Relaxed structures: WGe2 on Ge(110)

The contact is strained to fit the semiconductor's face, in one or more orientations, and the learned potential PET-MAD chose the terminations. DFT then relaxed each cell, with the semiconductor's middle held.

A periodic cell with two interfaces (Ge138W24), relaxed in r2SCAN:
162
Lattice="4.0133 5.6757 0 -8.0266 5.6757 0 3.005 1.4122 47.9356" pbc="T T T"
Ge -2.007 2.838 0
Ge 2.007 2.838 0
Ge -4.013 4.257 0
Ge 0 4.257 0
Ge -2.007 8.514 0
Ge -4.013 9.932 0
Ge -4.013 5.676 2.007
Ge 0 5.676 2.007
Ge 4.013 5.676 2.007
Ge -6.02 7.095 2.007
Ge -2.007 7.095 2.007
Ge 2.007 7.095 2.007
Ge -2.007 2.838 4.013
Ge 2.007 2.838 4.013
Ge -4.013 4.257 4.013
Ge 0 4.257 4.013
Ge -2.007 8.514 4.013
Ge -4.013 9.932 4.013
Ge -4.013 5.676 6.02
Ge 0 5.676 6.02
Ge 4.013 5.676 6.02
Ge -6.02 7.095 6.02
Ge -2.007 7.095 6.02
Ge 2.007 7.095 6.02
Ge -1.999 2.848 8.027
Ge 2 2.844 8.02
Ge -4.025 4.247 8.027
Ge -4.011 9.926 8.02
Ge 0.005 4.285 8.053
Ge -2.015 8.485 8.053
Ge -4.055 5.645 10.043
Ge 4.019 5.667 10.02
Ge -6.031 7.103 10.02
Ge 2.043 7.125 10.043
Ge 0.026 5.71 10.083
Ge -2.038 7.06 10.083
Ge 2.021 2.826 12.032
Ge -1.964 2.932 12.006
Ge -4.063 4.161 12.006
Ge -4.034 9.942 12.032
Ge 0.066 4.31 12.106
Ge -2.078 8.459 12.107
Ge -4.082 5.448 14.049
Ge 3.976 5.755 13.967
Ge -5.988 7.013 13.967
Ge 2.069 7.32 14.049
Ge 0.092 5.831 14.081
Ge -2.104 6.937 14.082
Ge 2.264 2.56 16.048
Ge 3.753 4.533 16.047
Ge -1.642 2.472 16.435
Ge -4.381 4.621 16.436
Ge 0.348 5.335 16.49
Ge -2.356 7.433 16.491
W 0.544 3.138 17.93
W -2.018 4.937 17.894
W 0.009 7.832 17.896
W -2.552 9.63 17.929
W 2.55 5.955 17.956
W -4.558 6.814 17.957
Ge 1.002 0.708 18.849
Ge 3.01 3.547 18.97
Ge -4.321 4.488 19.183
Ge 0.315 5.442 19.201
Ge -2.323 7.327 19.202
Ge 2.313 8.281 19.182
Ge 0.711 3.025 20.58
Ge -2.007 4.964 20.63
Ge 2.732 5.882 20.583
Ge -4.74 6.887 20.583
Ge 0 7.804 20.628
Ge -2.718 9.743 20.581
W 3.011 3.547 21.922
W 0.324 5.444 21.944
W 5.015 6.384 21.939
W -2.331 7.325 21.945
W 2.332 8.28 21.94
W -0.327 10.164 21.939
Ge 0.662 3.078 23.231
Ge 2.665 5.917 23.235
Ge -4.674 6.851 23.234
Ge -2.667 9.689 23.233
Ge -2.005 4.967 23.27
Ge -0.002 7.802 23.269
Ge 3.008 3.545 24.664
Ge 0.341 5.433 24.702
Ge 5.018 6.386 24.664
Ge -2.35 7.336 24.7
Ge 2.351 8.27 24.698
Ge -0.343 10.174 24.701
W 0.678 3.068 25.99
W -2.008 4.965 26.011
W 2.684 5.907 25.993
W -4.694 6.863 25.989
W 0.001 7.804 25.995
W -2.684 9.699 25.995
Ge 3.01 3.548 27.304
Ge 5.017 6.383 27.306
Ge 0.291 5.486 27.353
Ge -2.283 7.3 27.351
Ge 2.284 8.306 27.35
Ge -0.292 10.12 27.353
Ge 0.687 3.07 28.733
Ge -4.702 6.862 28.733
Ge 2.702 5.906 28.751
Ge -2.703 9.7 28.752
Ge -2.007 4.965 28.966
Ge 0 7.804 29.086
W 3.019 3.576 30.039
W 0.458 5.373 30.005
W 5.006 6.356 30.038
W -2.466 7.374 29.977
W 2.466 8.232 29.978
W -0.459 10.234 30.006
Ge 0.652 3.178 31.445
Ge -4.668 6.755 31.445
Ge 2.642 6.039 31.5
Ge -2.644 9.565 31.501
Ge -1.263 5.953 31.886
Ge 1.262 9.653 31.887
Ge 0.906 2.678 33.853
Ge 2.942 6.865 33.886
Ge -4.924 7.25 33.854
Ge -2.947 8.738 33.887
Ge -1.041 7.172 33.969
Ge 1.035 8.431 33.968
Ge 0.933 4.199 35.829
Ge -0.937 11.402 35.829
Ge 2.962 5.578 35.929
Ge -1.022 5.682 35.903
Ge 1.018 9.919 35.903
Ge -2.966 10.024 35.93
Ge 0.972 2.799 37.853
Ge -4.991 7.125 37.853
Ge -0.998 7.081 37.915
Ge 2.968 7.06 37.892
Ge -2.974 8.54 37.892
Ge 0.992 8.518 37.915
Ge 0.993 4.223 39.882
Ge -1.002 5.663 39.915
Ge 2.996 5.66 39.908
Ge -3.004 9.937 39.909
Ge 0.995 9.933 39.916
Ge -1.001 11.374 39.882
Ge 0.998 2.831 41.916
Ge -5.022 7.088 41.916
Ge -1.008 7.088 41.916
Ge 3.005 7.088 41.916
Ge -3.015 8.507 41.916
Ge 0.998 8.507 41.916
Ge 0.998 4.25 43.922
Ge -1.008 5.669 43.922
Ge 3.005 5.669 43.922
Ge -3.015 9.926 43.922
Ge 0.998 9.926 43.922
Ge -1.008 11.345 43.922
Ge 0.998 2.831 45.929
Ge -5.022 7.088 45.929
Ge -1.008 7.088 45.929
Ge 3.005 7.088 45.929
Ge -3.015 8.507 45.929
Ge 0.998 8.507 45.929

A periodic cell with two interfaces (Ge168W25), relaxed in r2SCAN:
193
Lattice="4.0133 5.6757 0 -12.0399 5.6757 0 2.3963 0.5556 43.0706" pbc="T T T"
Ge -6.02 2.838 0
Ge -2.007 2.838 0
Ge 2.007 2.838 0
Ge -8.027 4.257 0
Ge -4.013 4.257 0
Ge 0 4.257 0
Ge -6.02 8.514 0
Ge -8.027 9.932 0
Ge -2.007 1.419 2.007
Ge -8.027 5.676 2.007
Ge -4.013 5.676 2.007
Ge 0 5.676 2.007
Ge 4.013 5.676 2.007
Ge -10.033 7.095 2.007
Ge -6.02 7.095 2.007
Ge -2.007 7.095 2.007
Ge -2.007 2.838 4.013
Ge 2.007 2.838 4.013
Ge -8.027 4.257 4.013
Ge -4.013 4.257 4.013
Ge 0 4.257 4.013
Ge -6.02 8.513 4.013
Ge -2.007 8.513 4.013
Ge -8.027 9.932 4.013
Ge -2.007 1.419 6.02
Ge -8.027 5.676 6.02
Ge -4.013 5.676 6.02
Ge 0 5.676 6.02
Ge 4.013 5.676 6.02
Ge -10.033 7.095 6.02
Ge -6.02 7.095 6.02
Ge -2.007 7.095 6.02
Ge -1.985 2.837 8.009
Ge 2.031 2.857 8.021
Ge -4.023 4.21 7.973
Ge 0.021 4.266 8.028
Ge -2.031 8.495 8.016
Ge -7.982 9.93 8.031
Ge -8.031 4.283 8.081
Ge -5.996 8.476 8.086
Ge -1.948 1.397 9.988
Ge -4.019 5.572 9.972
Ge 0.033 5.675 10.04
Ge 4.083 5.687 10.024
Ge -2.036 7.009 9.965
Ge -8.039 5.716 10.123
Ge -5.983 7.064 10.144
Ge -10.021 7.168 10.054
Ge -4.04 4.012 11.866
Ge -2.129 8.447 11.903
Ge -1.884 2.772 12.01
Ge -7.876 9.958 12.023
Ge 2.11 2.927 12.076
Ge -8.04 4.287 12.141
Ge 0.024 4.416 12.173
Ge -5.949 8.419 12.235
Ge -4.392 5.556 13.699
Ge 2.183 6.903 13.971
Ge -2.565 7.225 13.956
Ge -9.068 7.318 14.077
Ge -0.498 5.872 14.249
Ge 4.058 5.238 14.294
Ge -7.781 4.724 14.636
Ge -6.091 7.711 14.751
Ge -3.162 3.828 14.971
Ge 1.127 3.046 15.066
W -5.639 5.385 16.01
W -10.311 6.257 16.062
W 1.027 7.193 16.149
W -3.67 8.176 16.094
W -8.339 9.006 16.065
W -0.902 4.266 16.219
Ge -1.122 8.558 16.658
Ge -5.779 9.518 16.793
Ge -0.461 1.827 16.914
Ge 1.67 4.804 16.924
Ge -3.081 5.759 16.862
Ge -7.804 6.623 16.907
Ge -7.169 4.233 17.939
Ge -5.218 7.079 17.944
Ge 2.152 2.325 17.996
Ge -2.553 3.286 18.033
Ge 4.206 5.13 17.981
Ge -0.546 6.12 17.973
W 0.028 3.671 19.038
W -4.663 4.65 18.999
W -9.35 5.585 19.017
W 2.007 6.526 19.049
W -2.681 7.473 19.024
W -7.35 8.422 19.024
Ge 0.541 1.262 20.032
Ge 2.558 4.119 20.038
Ge -2.146 5.079 20.003
Ge -6.83 6.031 20.001
Ge -0.161 7.923 19.985
Ge -4.82 8.87 19.986
Ge -1.524 2.617 21.016
Ge 0.472 5.457 21.004
Ge -4.231 6.417 20.973
Ge -8.893 7.339 21.023
Ge -2.231 9.26 20.966
Ge -6.876 10.178 21.018
W 1.007 3.062 22.002
W -3.676 4.029 22.025
W -8.375 4.933 22.001
W 3 5.898 22.021
W -1.69 6.846 22.009
W -6.37 7.783 21.981
Ge -1.135 4.4 23.02
Ge -5.876 5.404 23.035
Ge 0.896 7.255 22.989
Ge 1.492 0.618 23.063
Ge -3.85 8.229 23.066
Ge -8.487 9.147 23.065
Ge -1.269 8.671 23.882
Ge -3.327 5.806 24.042
Ge 1.42 4.777 24.191
Ge -7.915 6.721 24.183
Ge -5.921 9.584 24.156
Ge -0.546 1.968 24.33
W -0.788 6.215 24.841
W 2.028 2.352 24.906
W -2.683 3.346 24.899
W -5.393 7.173 24.949
W 3.984 5.17 25.006
W -3.411 10.007 24.979
Ge 1.441 6.764 26.098
Ge -9.667 5.734 26.239
Ge -7.592 8.48 26.246
Ge -1.691 8.325 26.303
Ge -0.832 4.248 26.452
W -2.877 6.002 26.616
Ge -5.769 5.434 26.781
Ge -4.272 8.45 26.833
Ge 1.197 3.229 27.186
Ge -3.687 3.667 27.312
Ge 2.791 5.102 27.325
Ge -9.589 6.119 28.815
Ge -7.759 7.779 28.805
Ge -1.578 6.143 28.857
Ge -3.818 7.51 29.035
Ge -5.89 6.22 29.102
Ge 0.394 7.684 29.147
Ge 0.627 2.019 29.206
Ge 2.54 6.479 29.277
Ge -7.648 9.094 30.921
Ge -5.605 10.461 30.894
Ge -5.686 4.764 31.046
Ge -1.596 4.822 30.966
Ge -3.637 8.994 31.029
Ge -3.63 3.433 31.108
Ge 0.49 3.499 31.105
Ge 2.472 4.93 31.145
Ge -9.632 6.217 32.947
Ge -5.675 6.215 33.031
Ge -1.598 6.222 33.003
Ge -3.634 7.593 33.032
Ge -7.646 7.676 32.959
Ge 0.435 2.026 33.064
Ge 2.434 6.302 33.127
Ge 0.394 7.675 33.084
Ge -5.649 4.813 35.045
Ge -1.603 4.817 35.032
Ge -7.629 9.06 35.015
Ge -3.637 9.054 35.028
Ge -5.627 10.505 35.004
Ge -3.63 3.413 35.069
Ge 0.419 3.411 35.071
Ge 2.422 4.827 35.071
Ge 0.39 1.975 37.051
Ge -9.644 6.231 37.051
Ge -5.63 6.231 37.051
Ge -1.617 6.231 37.051
Ge 2.396 6.231 37.051
Ge -7.637 7.65 37.051
Ge -3.624 7.65 37.051
Ge 0.39 7.65 37.051
Ge -3.624 3.393 39.057
Ge 0.39 3.393 39.057
Ge -5.63 4.812 39.057
Ge -1.617 4.812 39.057
Ge 2.396 4.812 39.057
Ge -7.637 9.069 39.057
Ge -3.624 9.069 39.057
Ge -5.63 10.488 39.057
Ge 0.39 1.975 41.064
Ge -9.644 6.231 41.064
Ge -5.63 6.231 41.064
Ge -1.617 6.231 41.064
Ge 2.396 6.231 41.064
Ge -7.637 7.65 41.064
Ge -3.624 7.65 41.064
Ge 0.39 7.65 41.064

A periodic cell with two interfaces (Ge160W24), relaxed in r2SCAN:
184
Lattice="8.0266 5.6757 0 -8.0266 5.6757 0 0.6721 1.3516 40.9399" pbc="T T T"
Ge -2.007 2.838 0
Ge 2.007 2.838 0
Ge -4.013 4.257 0
Ge 0 4.257 0
Ge 4.013 4.257 0
Ge -2.007 8.514 0
Ge 2.007 8.514 0
Ge 0 9.932 0
Ge -4.013 5.676 2.007
Ge 0 5.676 2.007
Ge 4.013 5.676 2.007
Ge -6.02 7.095 2.007
Ge -2.007 7.095 2.007
Ge 2.007 7.095 2.007
Ge 6.02 7.095 2.007
Ge 0 11.351 2.007
Ge -2.007 2.838 4.013
Ge 2.007 2.838 4.013
Ge -4.013 4.257 4.013
Ge 0 4.257 4.013
Ge 4.013 4.257 4.013
Ge -2.007 8.514 4.013
Ge 2.007 8.514 4.013
Ge 0 9.932 4.013
Ge -4.013 5.676 6.02
Ge 0 5.676 6.02
Ge 4.013 5.676 6.02
Ge -6.02 7.095 6.02
Ge -2.007 7.095 6.02
Ge 2.007 7.095 6.02
Ge 6.02 7.095 6.02
Ge 0 11.351 6.02
Ge -2.007 2.848 8.02
Ge -0.001 4.244 7.995
Ge 4.007 4.245 8.013
Ge -4.021 4.268 8.045
Ge -2.02 8.518 8.025
Ge 2.011 8.534 8.013
Ge 0.002 9.948 8.03
Ge 2.004 2.813 8.083
Ge -0.028 5.761 9.899
Ge 4.046 5.698 9.979
Ge -2.078 7.102 10.034
Ge 2.014 7.073 9.975
Ge 6.034 7.113 10.025
Ge -4.045 5.631 10.106
Ge 0.003 11.336 10.066
Ge -6.007 7.118 10.182
Ge 0.004 4.356 11.838
Ge -1.953 2.868 12.035
Ge -0.065 9.746 11.959
Ge -4.15 4.13 12.138
Ge 4.052 4.494 12.112
Ge 1.958 8.253 12.115
Ge -2.147 8.438 12.099
Ge 2.046 3.05 12.164
Ge -5.349 5.982 13.717
Ge 3.279 6.479 13.74
Ge 0.14 11.193 13.896
Ge -0.475 5.225 14.057
Ge -1.138 1.962 14.182
Ge -2.283 6.974 14.174
Ge 2.078 3.097 14.744
Ge 0.681 7.749 14.797
Ge -4.462 3.847 14.894
Ge 5 4.869 14.902
W 2.359 5.508 15.95
W 4.983 7.397 15.943
W -0.213 3.625 16.044
W -4.285 6.53 15.977
W 1.201 10.172 15.974
W -1.615 8.513 16.118
Ge 1.257 1.406 16.719
Ge -2.646 4.34 16.713
Ge 3.928 3.336 16.833
Ge 6.758 5.309 16.827
Ge -0.081 6.158 16.874
Ge 2.59 8.011 16.869
Ge -1.265 2.156 17.879
Ge -5.174 5.007 17.913
Ge 4.134 5.911 17.896
Ge -2.549 6.894 17.906
Ge 1.465 4.025 17.961
Ge 0.155 8.777 17.957
W 4.388 8.471 18.937
W -0.993 4.676 18.979
W 1.68 6.544 18.964
W -5.007 7.512 18.955
W -2.34 9.411 18.995
W 0.37 11.27 18.963
Ge 0.573 2.428 19.955
Ge 3.25 4.342 19.982
Ge -3.415 5.293 19.967
Ge 5.954 6.237 19.961
Ge -0.766 7.166 19.989
Ge 1.941 9.083 19.981
Ge -1.955 3.182 20.979
Ge 0.715 5.068 20.965
Ge -5.943 6.047 20.992
Ge 3.422 6.985 20.957
Ge -3.298 7.914 20.984
Ge -0.594 9.809 20.965
W 2.287 2.88 21.983
W 4.997 4.739 21.951
W -1.732 5.679 22.008
W 7.663 6.638 21.991
W 0.977 7.606 21.983
W 3.649 9.474 21.968
Ge -0.194 3.467 23.032
Ge 2.502 5.373 22.989
Ge 5.206 7.256 23.041
Ge -1.477 8.237 23.049
Ge 1.192 10.124 22.985
Ge -4.105 6.318 23.066
Ge 0.069 6.136 24.077
Ge 2.739 7.989 24.073
Ge -4.099 8.839 24.118
Ge -1.27 10.811 24.112
Ge -2.721 4.133 24.229
Ge -6.625 7.065 24.226
W 4.274 5.633 24.828
W -5.153 4.844 24.901
W -1.081 1.941 24.968
W 1.46 3.974 24.969
W -2.324 6.748 25
W 0.297 8.639 24.992
Ge -0.904 4.619 26.049
Ge -2.34 9.275 26.042
Ge 1.977 6.394 26.152
Ge 0.585 11.046 26.201
Ge -4.227 6.504 26.764
Ge 4.95 7.169 26.773
Ge 3.146 8.917 26.886
Ge 2.523 2.947 27.045
Ge -0.014 2.484 27.227
Ge -0.62 7.666 27.203
Ge -1.206 4.334 28.805
Ge 4.817 5.697 28.844
Ge 0.718 5.884 28.822
Ge -1.383 9.641 28.835
Ge 0.623 11.085 28.781
Ge -3.404 5.592 28.906
Ge 2.736 4.387 28.985
Ge 2.666 9.779 29.107
Ge 0.653 1.34 30.76
Ge -1.309 2.826 30.834
Ge 2.671 2.793 30.875
Ge -3.36 7.016 30.918
Ge 4.752 7.03 30.91
Ge 0.66 7.058 30.965
Ge -1.373 8.431 30.964
Ge 2.702 8.369 31.042
Ge -1.33 4.184 32.898
Ge 2.674 4.178 32.912
Ge -3.344 5.601 32.92
Ge 0.665 5.592 32.926
Ge 4.695 5.607 32.914
Ge -1.331 9.881 32.93
Ge 2.676 9.882 32.947
Ge 0.671 11.312 32.856
Ge 0.672 1.352 34.92
Ge -1.335 2.77 34.92
Ge 2.679 2.77 34.92
Ge -3.341 7.027 34.92
Ge 0.672 7.027 34.92
Ge 4.685 7.027 34.92
Ge -1.335 8.446 34.92
Ge 2.679 8.446 34.92
Ge -1.335 4.189 36.927
Ge 2.679 4.189 36.927
Ge -3.341 5.608 36.927
Ge 0.672 5.608 36.927
Ge 4.685 5.608 36.927
Ge -1.335 9.865 36.927
Ge 2.679 9.865 36.927
Ge 0.672 11.284 36.927
Ge 0.672 1.352 38.933
Ge -1.335 2.77 38.933
Ge 2.679 2.77 38.933
Ge -3.341 7.027 38.933
Ge 0.672 7.027 38.933
Ge 4.685 7.027 38.933
Ge -1.335 8.446 38.933
Ge 2.679 8.446 38.933

A periodic cell with two interfaces (Ge160W24), relaxed in r2SCAN:
184
Lattice="-4.0133 5.6757 0 -12.0399 -5.6757 0 -4.9767 1.3055 40.8634" pbc="T T T"
Ge -10.033 -2.838 0
Ge -6.02 -2.838 0
Ge -12.04 -1.419 0
Ge -8.027 -1.419 0
Ge -4.013 -1.419 0
Ge -6.02 2.838 0
Ge -2.007 2.838 0
Ge -4.013 4.257 0
Ge -10.033 -4.257 2.007
Ge -16.053 0 2.007
Ge -12.04 0 2.007
Ge -8.027 0 2.007
Ge -4.013 0 2.007
Ge -10.033 1.419 2.007
Ge -6.02 1.419 2.007
Ge -2.007 1.419 2.007
Ge -14.047 -2.838 4.013
Ge -10.033 -2.838 4.013
Ge -12.04 -1.419 4.013
Ge -8.027 -1.419 4.013
Ge -4.013 -1.419 4.013
Ge -10.033 2.838 4.013
Ge -6.02 2.838 4.013
Ge -4.013 4.257 4.013
Ge -16.053 0 6.02
Ge -12.04 0 6.02
Ge -8.027 0 6.02
Ge -4.013 0 6.02
Ge -14.047 1.419 6.02
Ge -10.033 1.419 6.02
Ge -6.02 1.419 6.02
Ge -2.007 1.419 6.02
Ge -10.03 -2.853 8.03
Ge -14.066 -2.835 8.023
Ge -12.043 -1.442 7.999
Ge -8.022 -1.435 8.014
Ge -10.02 2.825 8.049
Ge -6.011 2.843 8.017
Ge -8.019 4.262 8.035
Ge -4.021 4.292 8.075
Ge -12.027 0.002 9.965
Ge -8.025 -0.042 10.018
Ge -4.021 0.014 10.041
Ge -14.033 1.411 10.043
Ge -6.038 1.395 9.986
Ge -14.052 -4.208 10.051
Ge -16.07 0.027 10.129
Ge -10.014 1.388 10.06
Ge -11.944 -1.445 11.925
Ge -5.984 2.863 11.917
Ge -7.968 -1.423 12.031
Ge -8.064 4.215 12.022
Ge -9.985 -2.893 12.096
Ge -14.069 -2.773 12.078
Ge -10.071 2.722 12.133
Ge -16.088 -1.314 12.24
Ge -14.623 0.859 13.785
Ge -11.368 -0.162 13.981
Ge -14.253 -4.231 14.084
Ge -7.676 -0.202 14.138
Ge -6.768 2.05 14.063
Ge -8.062 4.988 14.381
Ge -10.461 2.125 14.657
Ge -16.75 -0.942 14.768
Ge -10.021 -2.668 14.945
Ge -13.352 -1.856 15.015
W -12.112 -4.05 15.879
W -9.558 -0.258 15.923
W -12.8 0.727 15.89
W -6.072 -1.212 16.005
W -15.406 -3.024 16.089
W -6.702 3.566 16.072
Ge -5.494 1.268 16.652
Ge -8.786 2.214 16.763
Ge -12.174 3.183 16.823
Ge -14.92 -0.564 16.852
Ge -6.191 6.027 16.901
Ge -11.537 -1.548 16.958
Ge -7.605 -0.055 17.836
Ge -10.966 0.906 17.848
Ge -14.311 1.82 17.914
Ge -8.288 4.667 17.9
Ge -13.641 -2.916 17.96
Ge -4.929 3.681 17.98
W -9.711 -1.379 18.919
W -13.061 -0.408 18.924
W -16.422 0.54 18.944
W -10.363 3.334 18.927
W -3.692 1.454 18.996
W -7.024 2.388 18.953
Ge -5.789 0.167 19.904
Ge -9.142 1.105 19.904
Ge -12.481 2.062 19.93
Ge -11.794 -2.684 19.987
Ge -15.145 -1.72 19.973
Ge -6.444 4.88 19.969
Ge -7.894 -1.244 20.904
Ge -11.245 -0.28 20.89
Ge -14.572 0.649 20.947
Ge -8.569 3.507 20.908
Ge -13.898 -4.07 20.974
Ge -5.21 2.544 20.973
W -3.976 0.324 21.925
W -7.307 1.257 21.881
W -10.63 2.171 21.934
W -9.979 -2.557 21.953
W -13.329 -1.585 21.957
W -16.69 -0.622 21.95
Ge -9.398 -0.048 22.918
Ge -10.084 4.706 22.896
Ge -15.434 -2.91 23.041
Ge -12.742 0.892 22.963
Ge -16.086 1.805 23.029
Ge -6.725 3.721 22.977
Ge -11.503 -1.415 23.917
Ge -8.822 2.361 23.975
Ge -12.133 3.277 24.023
Ge -14.878 -0.47 24.052
Ge -18.266 0.499 24.115
Ge -5.506 1.445 24.221
W -7.632 0.061 24.788
W -8.311 4.823 24.803
W -16.967 -1.751 24.87
W -13.48 -2.703 24.952
W -10.927 1.087 24.996
W -14.253 1.986 24.985
Ge -9.688 -1.107 25.86
Ge -13.018 -0.292 25.93
Ge -10.302 3.657 26.107
Ge -16.586 0.59 26.215
Ge -6.951 3.4 26.492
Ge -15.361 -2.756 26.737
Ge -4.23 0.67 26.807
Ge -8.787 1.271 26.79
Ge -11.671 -2.797 26.893
Ge -12.43 1.858 27.089
Ge -10.962 4.035 28.631
Ge -16.979 -0.001 28.736
Ge -15.069 -1.531 28.841
Ge -8.967 -0.182 28.796
Ge -13.052 -0.063 28.776
Ge -6.946 4.182 28.848
Ge -11.093 -1.51 28.945
Ge -9.027 5.534 28.953
Ge -10.98 2.694 30.739
Ge -17.036 1.334 30.808
Ge -13.016 1.312 30.826
Ge -8.984 1.255 30.818
Ge -6.976 2.708 30.826
Ge -15.01 -2.912 30.851
Ge -4.958 1.328 30.881
Ge -15.022 2.72 30.903
Ge -17.03 -0.102 32.816
Ge -13.007 -0.1 32.836
Ge -8.971 -0.118 32.843
Ge -10.99 4.108 32.791
Ge -6.992 4.138 32.83
Ge -8.999 5.555 32.848
Ge -15.015 -1.516 32.852
Ge -10.994 -1.51 32.866
Ge -15.01 -2.951 34.843
Ge -17.017 1.306 34.843
Ge -13.003 1.306 34.843
Ge -8.99 1.306 34.843
Ge -4.977 1.306 34.843
Ge -15.01 2.724 34.843
Ge -10.997 2.724 34.843
Ge -6.983 2.724 34.843
Ge -15.01 -1.532 36.85
Ge -10.997 -1.532 36.85
Ge -17.017 -0.113 36.85
Ge -13.003 -0.113 36.85
Ge -8.99 -0.113 36.85
Ge -10.997 4.143 36.85
Ge -6.983 4.143 36.85
Ge -8.99 5.562 36.85
Ge -15.01 -2.951 38.857
Ge -17.017 1.306 38.857
Ge -13.003 1.306 38.857
Ge -8.99 1.306 38.857
Ge -4.977 1.306 38.857
Ge -15.01 2.724 38.857
Ge -10.997 2.724 38.857
Ge -6.983 2.724 38.857
